Relaxed structures: Ta3V on amorphous HfO2

The learned potential PET-MAD made the oxide and the electrode by melting and quenching. DFT then relaxed the atoms toward forces of 0.1 eV/Å.

A periodic stack of oxide and electrode (Hf42O84Ta53V18), relaxed in r2SCAN:
197
Lattice="10.5 0 0 0 10.5 0 0 0 26.6724" pbc="T T T"
O 8.933 3.226 0.099
Hf 3.973 5.817 0.154
Hf 5.5 0.317 0.432
O 1.315 2.359 0.996
Hf 6.932 7.235 0.958
O 6.964 9.415 0.962
O 0.276 7.932 1.174
O 0.784 4.852 1.497
O 5.629 5.816 1.524
O 9.022 0.944 1.628
O 3.519 4.369 1.675
O 3.202 6.951 1.732
O 1.857 10.075 1.717
O 4.594 9.628 1.999
Hf 10.256 9.806 2.006
O 8.614 6.741 2.108
O 5.851 1.308 2.273
Hf 0.047 6.372 2.496
Hf 1.975 3.476 2.626
O 6.546 7.804 2.923
Hf 3.051 8.711 2.877
Hf 4.397 5.611 3.148
Hf 6.544 9.8 3.165
O 8.835 9.125 3.429
O 0.2 0.547 3.504
Hf 9.132 1.99 3.519
O 0.177 3.368 3.632
O 2.936 1.938 3.681
O 1.144 7.64 3.659
Hf 4.923 1.934 3.919
O 5.371 3.927 3.973
O 2.697 4.867 4.073
O 4.202 7.412 4.139
O 7.687 0.749 4.206
O 9.604 5.777 4.201
Hf 8.149 7.241 4.177
O 5.107 0.059 4.563
O 8.178 3.546 4.644
O 2.394 9.584 4.666
Hf 1.473 1.008 5.065
O 6.671 6.192 5.051
O 6.879 8.925 5.314
O 9.856 1.655 5.437
Hf 9.995 4.099 5.595
Hf 8.892 10.102 5.59
Hf 6.581 4.258 5.689
Hf 1.185 8.038 5.669
O 9.435 8.016 5.741
O 1.496 3.089 5.839
Hf 5.079 7.357 6.034
O 5.649 2.247 6.129
O 0.838 5.686 6.131
O 0.445 9.972 6.092
Hf 2.701 4.83 6.215
O 4.757 5.249 6.292
O 2.892 7.046 6.397
Hf 5.815 0.011 6.543
O 7.779 0.648 6.985
O 8.976 5.594 6.953
O 4.439 9.039 7.059
V 1.838 2.39 7.607
V 8.949 7.526 7.669
V 4.272 2.185 7.814
Ta 0.745 0.049 8.038
Ta 7 2.343 8.031
V 3.35 10.32 8.096
Ta 0.359 5.644 8.186
Ta 5.128 5.408 8.416
V 2.749 6.969 8.356
Ta 7.998 4.892 8.602
V 7.001 7.825 8.715
Ta 8.472 10.229 8.768
V 4.878 8.255 8.984
Ta 10.361 2.818 9.251
Ta 2.671 4.199 9.274
Ta 0.7 8.223 9.447
Ta 5.363 0.466 9.753
Ta 2.528 1.516 10.104
Ta 5.511 3.298 10.216
V 2.886 9.32 10.522
Ta 8.03 1.893 10.563
Ta 8.926 7.243 10.622
Ta 6.339 6.287 10.821
Ta 0.917 5.606 10.919
Ta 10.431 0.042 10.978
Ta 3.522 6.59 11.114
Ta 7.351 9.554 11.347
Ta 8.923 4.427 11.354
Ta 0.659 2.734 12.084
Ta 3.529 3.736 12.064
V 1.301 7.944 12.244
Ta 4.864 8.982 12.525
Ta 5.847 1.327 12.606
V 3.267 1.072 12.667
Ta 6.693 4.025 12.923
Ta 8.814 1.265 13.094
Ta 9.392 8.839 13.114
Ta 7.049 7.174 13.225
Ta 1.716 5.231 13.433
Ta 9.593 5.993 13.604
Ta 1.252 10.307 13.565
Ta 4.448 5.985 13.976
V 3.055 8.264 14.209
V 7.048 9.825 14.171
Ta 4.531 3.248 14.723
Ta 1.738 2.255 14.775
Ta 9.559 3.435 14.99
Ta 4.441 0.358 15.12
Ta 0.654 7.834 15.242
Ta 7.079 1.927 15.314
Ta 7.178 5.302 15.354
V 8.35 7.893 15.51
Ta 9.518 10.495 15.484
Ta 5.517 7.949 15.693
Ta 2.163 4.854 16.008
V 9.757 5.737 16.47
Ta 1.649 10.327 16.461
Ta 6.901 9.851 16.941
Ta 4.949 5.181 17.046
Ta 2.898 7.488 16.958
Ta 3.247 2.433 17.238
V 9.798 8.558 17.344
Ta 0.529 2.969 17.352
Ta 7.996 3.801 17.357
V 5.657 1.812 17.567
Ta 4.04 10.08 17.741
Ta 8.834 1.185 17.85
Ta 7.605 6.832 17.987
V 0.77 5.723 18.304
V 2.862 5.109 18.478
Ta 5.142 7.76 18.658
O 6.199 2.173 19.512
O 8.674 0.381 19.767
Hf 4.488 3.196 19.881
O 6.141 9.141 20.12
O 0.425 5.477 20.231
O 7.896 6.913 20.167
O 3.16 4.82 20.439
Hf 6.741 0.517 20.495
Hf 1.386 3.584 20.509
O 5.069 6.935 20.56
Hf 10.378 0.212 20.849
O 3.043 2.232 20.921
O 0.102 2.164 21.211
O 1.798 10.115 21.178
Hf 9.453 6.242 21.314
O 5.607 4.255 21.409
O 10.113 8.62 21.48
Hf 6.591 7.861 21.62
O 8.828 4.434 21.898
O 5.237 0.615 22.041
O 7.504 1.722 22.005
Hf 4.238 5.768 21.987
Hf 3.293 0.639 22.226
Hf 1.542 8.369 22.316
O 2.477 6.615 22.434
Hf 7.115 3.601 22.507
O 7.342 9.638 22.465
O 1.225 3.832 22.624
O 9.932 0.433 22.81
O 8.182 7.194 22.898
O 0.081 6.466 23.065
O 5.23 7.297 23.131
O 3.265 9.219 23.054
Hf 10.21 2.511 23.302
Hf 9.143 9.081 23.514
O 3.67 4.573 23.557
Hf 6.723 0.758 23.813
O 2.866 1.591 23.863
O 5.766 2.631 24.005
Hf 1.654 5.332 23.95
O 0.717 8.91 23.991
O 7.314 4.846 24.078
O 8.303 2.398 24.264
O 10.145 4.257 24.487
Hf 8.982 6.058 24.6
Hf 4.219 8.398 24.718
O 8.259 10.356 24.825
Hf 3.912 3.005 24.869
O 5.398 10.071 25.016
O 9.28 7.952 25.242
O 0.331 1.878 25.284
O 2.79 6.853 25.268
O 2.308 4.12 25.638
O 0.409 6.05 25.734
Hf 7.114 3.769 25.76
Hf 0.851 8.064 25.908
O 2.621 9.348 25.851
O 5.147 4.22 26.074
Hf 8.989 1.181 26.236
O 5.253 7.371 26.199
O 6.861 1.61 26.265
O 7.824 5.732 26.319
Hf 0.383 3.841 26.436
O 3.819 1.445 26.479
Hf 1.93 0.63 26.616
O 10.493 10.161 26.581

A periodic stack of oxide and electrode (Hf42O84Ta53V18), relaxed in r2SCAN:
197
Lattice="10.5 0 0 0 10.5 0 0 0 25.7725" pbc="T T T"
O 0.623 3.219 0.034
O 6.498 9.134 0.055
Hf 5.308 3.633 0.362
Hf 7.149 0.742 0.47
O 9.604 8.56 0.636
O 4.858 1.5 0.66
O 7.147 2.761 0.656
O 9.039 0.893 0.978
Hf 2.63 7.643 0.972
O 1.235 5.955 1.127
O 3.887 9.341 1.095
Hf 0.202 1.878 1.606
O 2.3 1.333 1.651
O 3.775 3.747 1.691
O 7.062 7.291 1.831
O 9.48 3.763 1.867
Hf 5.536 8.63 1.976
O 6.054 4.593 2.13
O 4.211 6.907 2.059
O 6.618 10.329 2.204
O 1.607 8.626 2.35
Hf 4.042 1.857 2.624
Hf 10.113 8.763 2.585
Hf 7.617 3.386 2.705
O 9.517 6.77 2.842
Hf 0.141 5.11 2.865
Hf 4.286 5.17 3.117
O 0.304 0.233 3.26
O 6.037 2.039 3.371
O 0.641 2.997 3.503
O 8.523 1.738 3.568
O 2.261 5.377 3.62
Hf 7.479 6.76 3.838
O 8.475 9.014 3.849
O 3.764 0.291 3.88
O 8.204 4.844 3.997
O 5.888 8.546 4.043
Hf 7.093 0.322 4.11
O 3.784 3.196 4.284
O 5.611 5.75 4.533
O 0.493 8.274 4.543
Hf 1.973 9.899 4.488
O 3.063 8.118 4.839
Hf 10.081 1.484 4.936
O 0.291 5.23 4.948
Hf 1.907 3.692 5.028
O 1.951 1.605 5.247
Hf 1.641 6.8 5.519
O 5.815 0.31 5.745
O 8.479 0.284 5.662
O 8.231 7.003 5.651
Hf 4.803 8.849 5.806
Hf 9.412 8.815 5.82
Hf 4.071 1.501 5.945
O 9.346 3.083 5.909
O 0.481 10.347 5.987
Hf 9.101 5.093 6.226
O 2.835 5.18 6.265
O 3.252 10.117 6.329
Hf 5.247 5.042 6.565
O 7.166 4.56 6.724
O 4.908 7.106 6.795
O 10.396 7.072 6.791
O 4.703 3.137 6.893
V 1.294 1.49 7.248
Ta 7.452 10.264 7.484
V 10.098 2.703 7.653
V 1.631 4.23 7.86
V 3.279 6.364 7.943
Ta 8.655 7.304 8.295
Ta 1.099 7.528 8.415
Ta 2.793 10.446 8.424
Ta 5.873 7.754 8.592
Ta 10.299 10.217 8.716
Ta 3.748 2.94 8.791
Ta 7.291 4.346 8.755
Ta 5.54 0.146 9.3
Ta 8.363 1.635 9.553
Ta 9.841 4.681 9.614
Ta 3.386 8.151 10.001
Ta 7.97 9.234 10.029
Ta 2.031 5.318 10.084
Ta 1.064 2.213 10.168
Ta 4.827 5.566 10.223
Ta 5.859 2.72 10.579
Ta 7.533 6.337 10.708
Ta 10.263 7.46 10.765
Ta 3.721 0.888 11.104
Ta 1.54 9.727 11.073
Ta 5.67 8.53 11.416
V 9.758 0.089 11.488
Ta 3.377 3.639 11.932
Ta 9.144 2.702 12.017
Ta 6.919 0.588 12.144
V 0.837 4.35 12.283
Ta 2.808 6.539 12.516
V 8.139 8.519 12.529
Ta 6.661 3.859 12.749
Ta 1.416 1.529 12.985
Ta 9.279 5.748 12.966
Ta 3.722 9.416 13.121
Ta 6.069 6.649 13.288
Ta 0.593 8.31 13.322
Ta 9.305 0.172 13.935
Ta 4.302 1.638 13.856
Ta 9.938 3.313 14.617
V 2.203 3.855 14.56
Ta 4.742 4.48 14.631
Ta 6.306 9.385 14.621
Ta 8.634 7.686 14.804
V 7.605 4.672 14.852
Ta 6.906 1.952 14.957
Ta 3.635 7.451 15.072
Ta 1.912 9.859 15.089
Ta 0.951 6.18 15.22
V 0.929 1.565 15.794
Ta 6.187 6.51 16.016
V 8.887 0.358 16.295
Ta 3.493 2.564 16.445
Ta 4.311 10.468 16.364
Ta 8.986 5.771 16.812
Ta 0.046 8.531 16.767
V 8.783 2.944 16.923
Ta 3.483 5.39 17.045
Ta 0.898 3.879 17.106
V 7.674 8.532 17.089
Ta 6.27 3.705 17.245
V 6.821 0.455 17.267
V 5.158 8.367 17.392
V 2.613 8.266 17.498
Ta 1.745 0.257 17.924
V 0.972 6.354 18.1
Ta 6.633 6.331 18.646
O 9.988 2.948 18.76
O 2.849 6.49 18.788
Ta 9.263 10.125 18.783
V 9.047 7.66 18.999
O 7.378 0.349 19.21
O 5.922 2.911 19.188
O 5.129 7.832 19.384
O 2.425 1.646 19.462
Hf 7.94 2.287 19.528
Hf 9.532 4.853 19.456
Hf 4.427 1.459 19.578
O 0.526 0.07 19.753
O 0.12 6.608 19.931
Hf 6.543 9.182 20.016
O 5.376 5.357 20.078
Hf 0.685 2.182 20.426
O 7.598 7.209 20.389
O 4.923 10.329 20.436
O 7.948 4.126 20.529
Hf 0.725 8.67 20.536
Hf 3.941 6.654 20.553
O 0.537 4.223 20.887
O 9.315 1.631 21.047
O 6.776 1.826 21.228
Hf 6.012 3.823 21.296
O 4.231 2.686 21.37
O 2.141 7.206 21.541
O 9.998 7.774 21.95
Hf 0.563 5.909 22.092
O 7.04 9.219 22.071
O 1.488 2.073 22.23
O 3.882 5.163 22.195
Hf 8.062 7.36 22.346
O 6.674 5.505 22.525
O 4.567 7.7 22.454
O 1.299 9.43 22.727
Hf 8.033 1.573 22.76
O 9.198 5.599 22.832
Hf 3.103 3.309 22.925
O 6.69 3.111 23.287
Hf 2.753 8.205 23.416
O 9.717 0.525 23.54
O 1.318 4.325 23.507
O 9.208 3.003 23.774
Hf 5 5.953 23.791
Hf 5.919 9.297 23.779
Hf 7.886 4.55 23.985
O 1.043 6.828 24.017
Hf 0.551 2.069 24.063
O 6.622 7.38 24.078
O 8.769 8.408 24.09
O 4.018 9.815 24.054
O 6.931 0.541 24.193
Hf 0.003 9.376 24.349
O 2.739 1.894 24.378
O 4.221 4.105 24.473
O 3.668 6.986 24.935
Hf 0.487 5.225 25.21
O 6.371 5.197 25.24
O 1.901 8.929 25.268
O 9.043 5.705 25.445
O 0.805 0.59 25.509
Hf 2.93 0.359 25.672
Hf 7.991 7.48 25.766

A periodic stack of oxide and electrode (Hf42O84Ta53V18), relaxed in r2SCAN:
197
Lattice="10.5 0 0 0 10.5 0 0 0 25.2827" pbc="T T T"
O 6.574 1.097 0.026
Hf 0.941 4.032 0.035
O 1.229 0.949 0.083
Hf 2.908 10.273 0.058
O 7.95 3.117 0.787
O 1.77 5.862 0.93
Hf 5.984 9.761 0.86
O 9.577 6.272 1
O 2.575 3.426 1.224
O 4.217 0.594 1.343
O 4.994 3.108 1.427
O 7.05 5.642 1.37
O 4.266 6.278 1.432
Hf 0.617 7.699 1.396
Hf 10.296 0.946 1.537
O 7.335 8.181 1.539
O 10.309 3.317 1.569
O 2.351 9.041 1.613
O 9.924 9.345 1.771
Hf 6.615 2.104 1.866
Hf 8.719 4.642 2.047
O 7.104 0.189 2.323
O 4.977 8.746 2.346
O 1.48 0.977 2.552
Hf 5.914 6.914 2.618
Hf 3.497 2.015 2.769
Hf 2.77 5.509 2.808
O 1.565 7.204 3.094
Hf 8.305 9.323 3.265
O 7.689 3.173 3.395
Hf 3.239 8.831 3.407
O 9.537 0.774 3.532
O 5.463 1.967 3.711
O 3.969 4.017 3.704
O 9.28 5.55 3.734
O 3.799 0.192 3.998
O 6.449 5.571 4.029
O 3.982 6.883 3.969
O 6.985 7.994 4.036
O 2.245 2.31 4.344
O 1.576 4.866 4.363
O 9.447 8.205 4.48
O 1.564 9.458 4.503
Hf 0.915 0.864 4.633
Hf 5.843 3.823 4.693
O 7.452 0.026 4.97
Hf 8.359 1.881 5.031
O 10.247 2.639 5.235
Hf 10.276 4.695 5.283
Hf 7.98 6.704 5.262
Hf 5.301 0.482 5.389
O 4.871 8.908 5.625
Hf 2.756 3.654 5.718
Hf 0.622 8.133 5.675
O 8.101 4.577 5.781
O 6.587 2.371 6.018
O 4.537 4.71 6.109
Hf 4.276 6.926 6.131
O 4.109 2.062 6.159
O 9.942 6.465 6.316
O 2.254 7.041 6.372
O 6.269 6.714 6.477
O 1.154 4.302 6.908
Ta 8.346 10.053 6.995
V 6.192 8.664 7.133
Ta 10.458 2.229 7.427
Ta 2.933 1.31 7.713
Ta 8.315 4.462 7.803
V 4.727 3.493 7.875
Ta 0.587 9.987 7.886
Ta 7.413 2.022 7.987
V 10.495 5.4 8.141
Ta 9.182 7.653 8.101
Ta 2.053 7.315 8.432
Ta 6.445 6.312 8.539
Ta 2.018 3.738 8.759
Ta 5.756 0.205 8.861
Ta 4.71 8.08 9.186
V 9.11 0.374 9.388
Ta 2.873 9.891 9.713
Ta 3.917 5.297 9.943
Ta 6.533 3.911 9.995
Ta 1.106 1.279 10.119
Ta 9.585 3.349 10.087
Ta 4.114 2.206 10.225
Ta 7.486 8.749 10.161
V 8.586 5.995 10.26
Ta 0.209 8.568 10.359
Ta 0.825 5.876 10.639
Ta 7.251 1.284 11.109
Ta 2.966 7.638 11.406
Ta 5.926 6.67 11.472
Ta 4.897 9.833 11.47
Ta 2.064 3.619 11.565
Ta 9.387 9.99 12.099
V 10.256 2.097 12.276
V 2.741 1.242 12.447
V 8.499 7.059 12.431
V 1.852 9.748 12.425
Ta 4.904 4.089 12.586
Ta 7.814 4.215 12.592
V 10.485 4.915 12.823
V 2.939 5.858 13.146
Ta 6.941 9.184 13.084
Ta 0.482 7.482 13.197
Ta 5.35 1.449 13.284
Ta 8.143 1.289 13.805
V 6.258 6.134 14.033
Ta 4.518 8.334 13.953
V 2.175 3.206 14.101
Ta 0.505 0.681 14.381
Ta 9.85 3.269 14.675
Ta 8.784 6 14.942
Ta 9.087 9.15 14.905
Ta 3.162 0.284 15.121
Ta 2.132 8.126 15.138
Ta 6.848 3.444 15.214
Ta 1.267 5.215 15.372
V 4.219 2.546 15.489
Ta 4.236 5.705 15.461
Ta 6.195 0.174 15.62
V 6.592 8.007 15.78
Ta 8.869 1.215 16.522
Ta 1.369 2.385 16.638
Ta 0.136 7.268 16.787
Ta 4.228 8.646 16.993
Ta 0.803 10.05 17
Ta 6.624 5.667 17.107
Ta 9.038 4.144 17.156
V 4.442 4.012 17.316
Ta 8.508 8.867 17.508
Ta 4.208 0.901 17.697
V 6.442 2.559 17.671
V 6.381 10.212 18.118
O 1.261 2.874 18.701
O 0.772 6.613 18.672
O 3.685 7.796 18.79
O 3.369 4.365 18.944
O 1.019 10.136 19.019
O 9.546 4.448 19.134
O 6.631 6.307 19.12
Hf 1.22 4.802 19.392
Hf 4.45 6.073 19.521
O 6.782 2.812 19.607
O 9.062 8.44 19.61
Hf 0.563 8.28 19.704
O 3.607 0.985 19.832
Hf 0.464 1.382 19.759
Hf 7.657 4.62 19.825
Hf 4.644 2.942 19.982
O 6.385 10.032 20.015
Hf 4.102 9.389 20.053
Hf 7.192 8.025 20.192
O 9.151 1.319 20.357
O 2.66 5.833 20.716
Hf 7.24 1.302 20.916
O 5.494 4.769 20.919
O 5.194 7.667 20.931
O 2.236 8.925 20.864
O 8.012 6.063 21.335
O 0.474 4.616 21.356
O 1.327 1.457 21.585
O 5.362 1.839 21.568
O 3.255 3.232 21.562
O 0.228 7.4 21.626
O 7.721 3.355 22.015
O 7.299 8.732 22.091
O 4.492 9.927 22.058
Hf 3.449 1.214 22.183
Hf 2.291 4.764 22.382
Hf 9.713 5.897 22.59
Hf 6.527 4.868 22.722
Hf 1.557 8.519 22.726
O 10.386 9.896 22.719
O 7.774 0.829 22.799
O 3.328 7.417 23.031
Hf 5.37 8.364 22.957
O 2.262 10.347 23.345
Hf 0.48 1.278 23.493
Hf 8.571 9.586 23.492
O 0.838 5.484 23.776
O 6.008 6.56 23.831
O 1.968 3.017 23.859
O 8.244 5.2 23.92
O 9.208 7.615 23.876
O 9.909 2.929 24.034
O 5.959 3.508 24.045
O 3.978 1.393 24.149
O 3.568 5.024 24.11
Hf 7.849 2.393 24.153
O 6.897 8.875 24.524
O 1.55 8.112 24.812
O 9.253 0.596 24.871
Hf 4.099 3.198 24.938
O 4.38 8.824 24.894
Hf 3.276 6.836 25.015
Hf 7.748 6.877 25.123

A periodic stack of oxide and electrode (Hf42O84Ta53V18), relaxed in r2SCAN:
197
Lattice="10.5 0 0 0 10.5 0 0 0 25.5692" pbc="T T T"
O 9.445 0.568 0.067
Hf 5.531 4.485 0.091
O 4.682 0.272 0.267
Hf 3.264 1.864 0.292
O 9.118 8.49 0.262
Hf 3.058 7.445 0.414
O 1.347 1.323 0.735
Hf 7.411 7.238 0.774
O 8.911 3.124 0.999
O 9.152 6.047 1.148
O 7.225 10.284 1.242
O 1.428 6.554 1.306
O 5.728 2.822 1.383
O 4.002 5.92 1.378
O 3.36 3.54 1.496
O 6.605 5.489 1.662
O 3.236 8.958 1.679
Hf 7.521 1.902 1.8
O 5.682 7.961 1.755
O 0.692 9.518 1.81
Hf 5.2 9.956 2.018
O 0.662 3.622 2.061
Hf 9.223 9.498 2.188
O 3.471 1.026 2.407
Hf 2.233 5.069 2.35
Hf 9.253 4.612 2.51
O 8.038 7.901 2.714
O 8.895 0.847 2.946
Hf 4.571 2.676 3.149
O 7.708 3.39 3.147
Hf 5.369 6.264 3.083
O 6.019 1.06 3.173
Hf 2.173 10.042 3.151
O 0.45 5.246 3.763
O 1.022 0.969 3.927
O 2.85 3.748 3.922
O 3.463 6.405 3.926
Hf 0.927 2.895 4.035
O 5.514 4.403 4.048
O 4.511 9.653 4.031
O 9.685 9.097 4.169
O 8.439 5.605 4.376
O 9.58 2.956 4.723
O 5.992 7.362 4.657
Hf 8.063 7.841 4.739
O 2.136 8.905 4.846
Hf 9.041 0.716 4.94
O 4.441 1.892 5.071
Hf 7.324 3.802 5.145
O 7.504 9.765 5.192
Hf 5.775 0.383 5.393
O 7.331 1.809 5.36
Hf 3.996 8.169 5.388
Hf 2.936 5.119 5.584
O 1.244 3.939 5.817
Hf 10.146 5.355 5.758
O 10.466 0.014 6.14
O 1.385 6.558 6.062
O 9.392 7.314 6.339
Hf 0.685 8.606 6.388
V 4.281 2.81 6.738
O 8.498 4.466 6.741
O 5.079 9.314 6.685
O 3.89 6.578 6.811
Ta 0.521 1.004 7.754
Ta 1.569 3.56 7.827
Ta 4.504 5.049 8.188
Ta 1.889 6.276 8.181
V 7.119 4.706 8.259
V 4.218 7.98 8.291
Ta 9.414 3.32 8.398
V 3.539 2.069 8.563
Ta 6.327 2.323 8.557
Ta 9.489 7.013 8.63
Ta 5.459 10.318 8.555
Ta 2.538 9.838 8.828
Ta 8.484 0.687 9.204
Ta 6.346 6.975 9.384
Ta 10.452 9.428 9.585
Ta 0.745 1.858 10.413
Ta 0.316 4.82 10.393
Ta 2.882 4.138 10.473
Ta 1.874 7.554 10.543
Ta 8.21 5.415 10.597
V 7.712 8.896 10.694
Ta 3.853 1.3 10.757
Ta 5.63 4.068 10.797
V 4.148 6.358 10.799
V 8.513 2.77 10.933
Ta 4.698 9.018 10.858
Ta 6.662 0.897 11.268
V 9.706 7.666 11.387
Ta 1.821 10.122 11.755
Ta 9.396 0.078 12.055
Ta 6.299 6.859 12.4
V 2.378 2.811 12.662
V 10.098 3.208 12.744
Ta 1.629 5.822 12.713
Ta 3.534 7.844 13.036
Ta 7.214 4.019 13.138
V 6.078 9.629 13.118
Ta 5.202 2.244 13.165
Ta 9.336 5.709 13.154
V 3.719 0.152 13.351
Ta 4.333 5.041 13.656
Ta 8.332 8.377 13.729
Ta 0.747 8.505 13.697
Ta 0.908 1.293 14.066
Ta 7.963 1.283 14.097
Ta 1.448 4.172 14.85
Ta 9.132 3.648 15.286
V 2.309 6.832 15.312
Ta 5.052 7.838 15.31
Ta 5.509 0.443 15.422
Ta 3.46 2.333 15.353
Ta 7.108 5.932 15.382
Ta 9.899 10.132 15.51
V 6.303 3.225 15.58
Ta 9.977 6.771 15.588
Ta 2.62 9.779 15.629
Ta 7.51 9.006 16.212
Ta 4.061 5.18 16.507
V 7.852 1.272 16.834
V 0.77 8.538 16.95
Ta 0.566 2.202 16.963
Ta 1.113 5.196 17.4
Ta 8.693 5.043 17.577
Ta 3.348 7.86 17.747
Ta 5.38 2.021 17.754
V 2.861 3.222 17.877
Ta 5.962 6.688 17.934
Ta 5.563 9.598 17.927
V 8.765 7.486 18.047
Ta 2.996 0.681 18.069
O 9.281 1.615 18.179
O 0.03 8.614 18.791
Hf 10.331 0.101 19.112
O 8.069 4.109 19.265
O 1.42 5.634 19.343
Hf 7.862 2.174 19.682
O 5.819 2.467 19.69
O 3.071 3.871 19.712
O 5.792 5.761 19.745
O 2.654 7.733 19.809
O 6.044 9.623 19.921
Hf 3.723 5.831 20.039
Hf 0.305 7.114 20.195
O 8.695 7.669 20.175
O 8.601 0.118 20.254
O 3.147 0.342 20.272
Hf 3.996 2.256 20.533
Hf 0.881 3.911 20.461
Hf 7.814 5.723 20.528
O 9.873 2.536 20.639
Hf 4.17 9.022 20.583
O 9.931 5.343 20.947
O 0.555 0.21 21.041
Hf 7.509 9.053 21.21
O 7.439 1.769 21.728
O 4.242 7.052 21.736
O 2.09 2.648 21.794
O 2.28 5.384 21.782
O 7.079 7.113 21.925
O 4.624 3.696 21.966
O 0.728 7.793 21.963
Hf 9.434 1.179 22.124
O 7.412 4.424 22.136
Hf 2.085 0.612 22.292
O 3.004 9.298 22.336
O 4.4 1.15 22.402
O 5.675 9.116 22.352
Hf 2.387 7.325 22.819
O 8.529 9.875 22.823
Hf 6.085 2.609 22.968
Hf 3.039 4.189 23.346
Hf 5.712 7.095 23.36
O 0.418 0.681 23.544
O 9.346 2.702 23.56
Hf 8.475 4.69 23.795
O 9.224 6.554 23.762
Hf 4.672 10.148 23.833
O 6.457 0.782 24.066
O 4.56 5.461 24.068
O 2.071 5.978 24.339
O 4.058 8.101 24.325
O 2.715 0.317 24.357
O 4.453 2.961 24.528
O 1.935 3.057 24.599
O 6.95 3.494 24.591
Hf 7.872 10.035 24.735
O 6.89 5.951 24.764
O 1.391 8.281 24.79
O 6.612 8.47 24.751
O 10.308 4.603 24.916
Hf 0.035 6.588 25.191
Hf 10.496 2.65 25.29
Hf 0.832 10.174 25.306
